Relaxed structures: Fm-3m Pt(100) on I4/m Ti5Se4(110)

12 cells of Pt(100) on 4 of Ti5Se4(110), with [011] along [1-13]; the film is strained by +3.1% and −0.7% in the plane and −2.0% along its normal. The learned potential PET-MAD placed the film on the substrate, for up to three pairs of terminations. DFT then relaxed up to 6 Å on each side of the interface, with the rest of the substrate held and the rest of the film rigid, and the same atoms of each slab alone.

The interface (Pt72Se32Ti40), relaxed in r2SCAN+rVV10:
144
Lattice="5.227 6.8293 0 -8.7117 6.8293 0 0 0 38.4" pbc="T T F"
Se -0.001 1.457 7.685
Se -5.228 8.286 7.685
Se -1.743 8.286 7.685
Se 1.741 8.286 7.685
Ti -6.971 6.421 7.989
Ti -3.487 6.422 7.989
Ti -0.002 6.422 7.989
Ti 3.483 6.422 7.989
Se -5.228 4.587 8.432
Se -1.743 4.587 8.432
Se 1.742 4.587 8.432
Se -3.485 11.416 8.432
Ti -1.743 2.245 9.457
Ti -6.97 9.075 9.457
Ti -3.485 9.075 9.457
Ti 0 9.075 9.457
Ti 0.001 0.012 9.962
Ti -5.226 6.841 9.962
Ti -1.741 6.841 9.962
Ti 1.743 6.841 9.962
Ti -3.485 4.64 10.366
Ti 0 4.64 10.366
Ti 3.484 4.64 10.366
Ti -1.743 11.469 10.366
Se -0.001 2.273 11.387
Se -5.228 9.102 11.387
Se -1.744 9.102 11.387
Se 1.741 9.102 11.387
Ti -6.969 7.276 12.121
Ti -3.485 7.276 12.121
Ti 0 7.276 12.121
Ti 3.485 7.276 12.121
Se -5.227 5.36 12.175
Se -1.742 5.36 12.175
Se 1.742 5.36 12.175
Se -3.485 12.189 12.175
Se -1.748 1.475 14.482
Ti -5.233 6.391 14.532
Ti -1.762 6.385 14.527
Ti 1.743 6.404 14.521
Se -6.96 8.326 14.472
Se -3.481 8.302 14.476
Se -0.012 8.302 14.477
Ti -3.457 13.243 14.534
Se -0.007 4.597 15.214
Se 3.518 4.617 15.237
Se -3.508 4.576 15.251
Se -1.738 11.429 15.271
Ti -5.206 9.049 16.244
Ti -0.02 2.217 16.263
Ti -1.765 9.019 16.296
Ti 1.711 9.01 16.302
Ti -3.508 6.839 16.738
Ti -6.989 6.879 16.747
Ti -0.028 6.861 16.721
Ti 3.514 6.873 16.759
Ti -1.739 4.625 17.113
Ti 1.769 4.683 17.091
Ti -5.229 4.597 17.175
Ti -3.461 11.484 17.173
Se 1.756 2.353 18.094
Se -1.753 2.277 18.161
Se -3.503 9.088 18.179
Se -0.039 9.053 18.198
Se 0.009 5.396 18.844
Se -3.516 5.303 18.918
Se 3.442 5.357 18.903
Se -1.761 12.215 18.965
Ti -5.25 7.377 19.073
Ti -1.867 7.265 19.295
Ti 0.149 0.803 19.429
Ti 1.736 7.424 19.407
Pt 0.108 2.912 21.141
Pt -2.023 4.756 21.109
Pt -6.391 8.2 21.119
Pt 1.946 5.43 21.204
Pt -4.132 6.6 21.182
Pt -0.216 7.159 21.236
Pt 3.606 7.664 21.247
Pt -2.397 8.817 21.172
Pt 1.456 9.307 21.17
Pt -4.594 10.453 21.237
Pt -0.737 10.974 21.232
Pt -2.938 12.736 21.265
Pt 2.096 3.348 23.103
Pt -3.966 4.526 23.118
Pt -0.055 5.043 23.068
Pt -4.419 8.487 23.146
Pt 0.393 1.084 23.205
Pt -1.809 2.831 23.16
Pt 3.871 5.642 23.211
Pt -6.117 6.227 23.15
Pt -2.203 6.776 23.175
Pt 1.687 7.352 23.25
Pt -0.485 9.076 23.21
Pt -2.675 10.754 23.217
Pt 0.173 3.094 25.078
Pt -2.007 4.8 25.071
Pt 1.888 5.339 25.082
Pt -4.188 6.506 25.097
Pt -0.28 7.06 25.117
Pt 3.654 7.651 25.122
Pt -6.358 8.211 25.105
Pt -2.452 8.763 25.114
Pt 1.481 9.364 25.105
Pt -4.639 10.464 25.089
Pt -0.693 11.07 25.088
Pt -2.878 12.773 25.112
Pt 0.385 1.098 27.006
Pt -1.793 2.805 27.006
Pt 2.127 3.374 27.006
Pt -3.971 4.512 27.006
Pt -0.051 5.081 27.006
Pt 3.869 5.651 27.006
Pt -6.149 6.22 27.006
Pt -2.229 6.789 27.006
Pt 1.692 7.358 27.006
Pt -4.407 8.496 27.006
Pt -0.486 9.065 27.006
Pt -2.664 10.772 27.006
Pt 0.17 3.09 28.926
Pt -2.008 4.797 28.926
Pt 1.912 5.366 28.926
Pt -4.186 6.504 28.926
Pt -0.266 7.073 28.926
Pt 3.654 7.642 28.926
Pt -6.364 8.211 28.926
Pt -2.444 8.781 28.926
Pt 1.476 9.35 28.926
Pt -4.622 10.488 28.926
Pt -0.702 11.057 28.926
Pt -2.879 12.764 28.926
Pt 0.389 1.099 30.799
Pt -1.789 2.806 30.799
Pt 2.131 3.375 30.799
Pt -3.967 4.513 30.799
Pt -0.047 5.083 30.799
Pt 3.874 5.652 30.799
Pt -6.145 6.221 30.799
Pt -2.225 6.79 30.799
Pt 1.696 7.359 30.799
Pt -4.403 8.497 30.799
Pt -0.482 9.066 30.799
Pt -2.66 10.774 30.799

The strained slab of Fm-3m Pt(100) alone (Pt72), relaxed in r2SCAN+rVV10:
72
Lattice="5.227 6.8293 0 -8.7117 6.8293 0 0 0 23.04" pbc="T T F"
Pt 0.157 3.059 6.774
Pt -2.021 4.766 6.774
Pt 1.9 5.335 6.774
Pt -4.199 6.473 6.774
Pt -0.278 7.042 6.774
Pt 3.642 7.612 6.774
Pt -6.377 8.181 6.774
Pt -2.456 8.75 6.774
Pt 1.464 9.319 6.774
Pt -4.634 10.457 6.774
Pt -0.714 11.026 6.774
Pt -2.892 12.733 6.774
Pt 0.375 1.067 8.655
Pt -1.803 2.774 8.655
Pt 2.118 3.343 8.655
Pt -3.981 4.481 8.655
Pt -0.06 5.051 8.655
Pt 3.86 5.62 8.655
Pt -6.159 6.189 8.655
Pt -2.238 6.758 8.655
Pt 1.682 7.327 8.655
Pt -4.416 8.465 8.655
Pt -0.496 9.034 8.655
Pt -2.674 10.742 8.655
Pt 0.156 3.058 10.565
Pt -2.022 4.766 10.565
Pt 1.899 5.335 10.565
Pt -4.199 6.473 10.565
Pt -0.279 7.042 10.565
Pt 3.641 7.611 10.565
Pt -6.377 8.18 10.565
Pt -2.457 8.749 10.565
Pt 1.463 9.319 10.565
Pt -4.635 10.457 10.565
Pt -0.715 11.026 10.565
Pt -2.893 12.733 10.565
Pt 0.374 1.066 12.48
Pt -1.804 2.774 12.48
Pt 2.116 3.343 12.48
Pt -3.982 4.481 12.48
Pt -0.062 5.05 12.48
Pt 3.859 5.619 12.48
Pt -6.16 6.188 12.48
Pt -2.239 6.757 12.48
Pt 1.681 7.327 12.48
Pt -4.417 8.465 12.48
Pt -0.497 9.034 12.48
Pt -2.675 10.741 12.48
Pt 0.159 3.058 14.4
Pt -2.019 4.766 14.4
Pt 1.901 5.335 14.4
Pt -4.197 6.473 14.4
Pt -0.277 7.042 14.4
Pt 3.644 7.611 14.4
Pt -6.375 8.18 14.4
Pt -2.455 8.749 14.4
Pt 1.466 9.318 14.4
Pt -4.633 10.457 14.4
Pt -0.712 11.026 14.4
Pt -2.89 12.733 14.4
Pt 0.378 1.068 16.273
Pt -1.8 2.775 16.273
Pt 2.12 3.344 16.273
Pt -3.978 4.482 16.273
Pt -0.058 5.051 16.273
Pt 3.863 5.62 16.273
Pt -6.156 6.189 16.273
Pt -2.236 6.759 16.273
Pt 1.685 7.328 16.273
Pt -4.413 8.466 16.273
Pt -0.493 9.035 16.273
Pt -2.671 10.742 16.273
